Relaxed structures: I4/mmm MoSi2(001) on P21/c Ag2SiS3(001)

4 cells of MoSi2(001) on 1 of Ag2SiS3(001), with [010] along [100]; the film is strained by +3.4% and +3.0% in the plane and −0.5% along its normal. The learned potential PET-MAD placed the film on the substrate, for up to three pairs of terminations. DFT then relaxed up to 6 Å on each side of the interface, with the rest of the substrate held and the rest of the film rigid, and the same atoms of each slab alone.

The interface (16 Ag, 12 Mo, 24 S and 32 Si atoms), relaxed in r2SCAN+rVV10:
84
Lattice="6.5875 0 0 0 6.6115 0 0 0 48" pbc="T T F"
Ag 1.052 6.537 7.312
S 6.018 1.668 7.389
S 2.569 4.672 7.532
Ag 0.326 3.821 8.32
S 3.085 1.165 9.094
Si 5.247 1.034 9.229
Si 3.2 5.605 9.299
S 5.347 5.491 9.542
Ag 1.731 2.574 10.684
S 5.893 2.005 10.979
S 2.252 4.991 11.073
Ag 0.806 0.223 12.202
Ag 4.195 3.529 12.171
S 2.739 1.676 13.298
S 5.68 5.317 13.35
Ag 3.27 5.88 13.83
S 6.185 2.176 14.791
Si 1.756 2.28 15.05
Si 6.295 4.332 15.088
S 1.866 4.436 15.347
Ag 4.781 0.731 16.307
S 2.371 1.294 16.787
S 5.312 4.935 16.839
Ag 0.658 6.388 17.935
Ag 3.855 3.083 17.966
S 5.789 1.629 19.063
S 2.142 4.6 19.115
Ag 6.32 4.037 19.594
S 2.647 1.13 20.555
Si 4.806 1.026 20.814
Si 2.757 5.585 20.852
S 4.916 5.482 21.111
Ag 1.243 2.574 22.072
S 5.421 2.011 22.551
S 1.774 4.982 22.603
Ag 0.318 0.223 23.731
Ag 3.708 3.529 23.7
S 2.213 1.687 24.767
S 5.2 5.345 24.869
Ag 2.802 5.911 25.357
S 5.633 2.243 26.322
Si 1.218 2.26 26.522
Si 5.816 4.393 26.624
S 1.395 4.418 26.848
S 1.877 1.125 28.152
S 4.791 5.175 28.299
Ag 4.532 1.149 28.353
Ag 2.929 3.48 29.102
Si 5.1 1.79 30.665
Si 1.788 5.062 30.743
Si 1.771 1.715 30.798
Si 5.127 5.013 30.778
Mo 3.459 0.088 31.939
Mo 0.161 0.062 31.959
Mo 0.139 3.369 31.96
Mo 3.435 3.395 31.961
Si 1.799 1.728 33.249
Si 5.085 1.734 33.194
Si 1.805 5.042 33.212
Si 5.088 5.027 33.247
Si 0.151 0.076 34.511
Si 3.451 0.079 34.507
Si 0.147 3.378 34.512
Si 3.448 3.381 34.518
Mo 1.8 1.728 35.8
Mo 5.094 1.728 35.8
Mo 1.8 5.034 35.8
Mo 5.094 5.034 35.8
Si 0.153 0.075 37.065
Si 3.447 0.075 37.065
Si 0.153 3.381 37.065
Si 3.447 3.381 37.065
Si 1.804 1.729 38.345
Si 5.098 1.729 38.345
Si 1.804 5.035 38.345
Si 5.098 5.035 38.345
Mo 0.158 0.075 39.613
Mo 3.451 0.075 39.613
Mo 0.158 3.381 39.613
Mo 3.451 3.381 39.613
Si 1.807 1.726 40.802
Si 5.101 1.726 40.802
Si 1.807 5.032 40.802
Si 5.101 5.032 40.802

The strained slab of I4/mmm MoSi2(001) alone (12 Mo and 24 Si atoms), relaxed in r2SCAN+rVV10:
36
Lattice="6.5875 0 0 0 6.6115 0 0 0 23.04" pbc="T T F"
Si 1.795 1.76 6.527
Si 5.089 1.76 6.527
Si 1.795 5.065 6.527
Si 5.089 5.065 6.527
Mo 0.148 0.107 7.68
Mo 3.442 0.107 7.68
Mo 0.148 3.413 7.68
Mo 3.442 3.413 7.68
Si 1.795 1.76 8.965
Si 5.089 1.76 8.965
Si 1.795 5.065 8.965
Si 5.089 5.065 8.965
Si 0.149 0.107 10.237
Si 3.442 0.107 10.237
Si 0.149 3.412 10.237
Si 3.442 3.412 10.237
Mo 1.796 1.759 11.525
Mo 5.089 1.759 11.525
Mo 1.796 5.065 11.525
Mo 5.089 5.065 11.525
Si 0.149 0.107 12.79
Si 3.443 0.107 12.79
Si 0.149 3.413 12.79
Si 3.443 3.413 12.79
Si 1.8 1.76 14.07
Si 5.094 1.76 14.07
Si 1.8 5.066 14.07
Si 5.094 5.066 14.07
Mo 0.153 0.106 15.338
Mo 3.447 0.106 15.338
Mo 0.153 3.412 15.338
Mo 3.447 3.412 15.338
Si 1.803 1.757 16.527
Si 5.097 1.757 16.527
Si 1.803 5.063 16.527
Si 5.097 5.063 16.527

The interface (16 Ag, 12 Mo, 24 S and 32 Si atoms), relaxed in r2SCAN+rVV10:
84
Lattice="6.5875 0 0 0 6.6115 0 0 0 48" pbc="T T F"
Ag 4.303 3.221 7.311
S 2.569 4.848 7.445
S 6.163 1.689 7.471
Ag 0.416 3.919 8.312
S 3.099 1.187 9.102
Si 5.276 1.073 9.269
Si 3.235 5.642 9.264
S 5.388 5.536 9.538
Ag 1.721 2.577 10.686
S 5.896 2.011 11.04
S 2.267 4.996 11.02
Ag 0.806 0.223 12.209
Ag 4.195 3.529 12.178
S 2.739 1.676 13.305
S 5.68 5.317 13.357
Ag 3.27 5.88 13.837
S 6.185 2.176 14.797
Si 1.756 2.28 15.057
Si 6.295 4.332 15.094
S 1.866 4.436 15.354
Ag 4.781 0.731 16.314
S 2.371 1.294 16.794
S 5.312 4.935 16.846
Ag 0.658 6.388 17.942
Ag 3.855 3.083 17.973
S 5.789 1.629 19.069
S 2.142 4.6 19.121
Ag 6.32 4.037 19.601
S 2.647 1.13 20.562
Si 4.806 1.026 20.821
Si 2.757 5.585 20.858
S 4.916 5.482 21.118
Ag 1.243 2.574 22.078
S 5.421 2.011 22.558
S 1.774 4.982 22.61
Ag 0.318 0.223 23.737
Ag 3.708 3.529 23.706
S 2.275 1.703 24.842
S 5.192 5.295 24.824
Ag 2.8 5.908 25.342
S 5.749 2.142 26.321
Si 1.311 2.323 26.595
Si 5.774 4.313 26.567
S 1.348 4.484 26.858
S 4.656 4.955 28.236
Ag 4.669 1.016 28.337
S 2.104 1.298 28.262
Ag 0.431 6.088 29.081
Si 5.293 1.602 30.648
Si 1.956 4.878 30.724
Si 1.912 1.623 30.763
Si 5.219 4.855 30.756
Mo 0.275 3.229 31.939
Mo 3.568 3.249 31.943
Mo 0.297 6.535 31.943
Mo 3.595 6.558 31.919
Si 1.929 1.581 33.228
Si 5.232 1.578 33.177
Si 1.941 4.901 33.193
Si 5.227 4.895 33.224
Si 0.283 3.237 34.492
Si 3.582 3.24 34.492
Si 0.286 6.548 34.499
Si 3.584 6.55 34.486
Mo 1.934 1.589 35.781
Mo 5.227 1.589 35.781
Mo 1.934 4.894 35.781
Mo 5.227 4.894 35.781
Si 0.287 3.242 37.046
Si 3.581 3.242 37.046
Si 0.287 6.547 37.046
Si 3.581 6.547 37.046
Si 1.938 1.589 38.325
Si 5.232 1.589 38.325
Si 1.938 4.895 38.325
Si 5.232 4.895 38.325
Mo 0.291 3.241 39.594
Mo 3.585 3.241 39.594
Mo 0.291 6.547 39.594
Mo 3.585 6.547 39.594
Si 1.941 1.587 40.783
Si 5.234 1.587 40.783
Si 1.941 4.892 40.783
Si 5.234 4.892 40.783
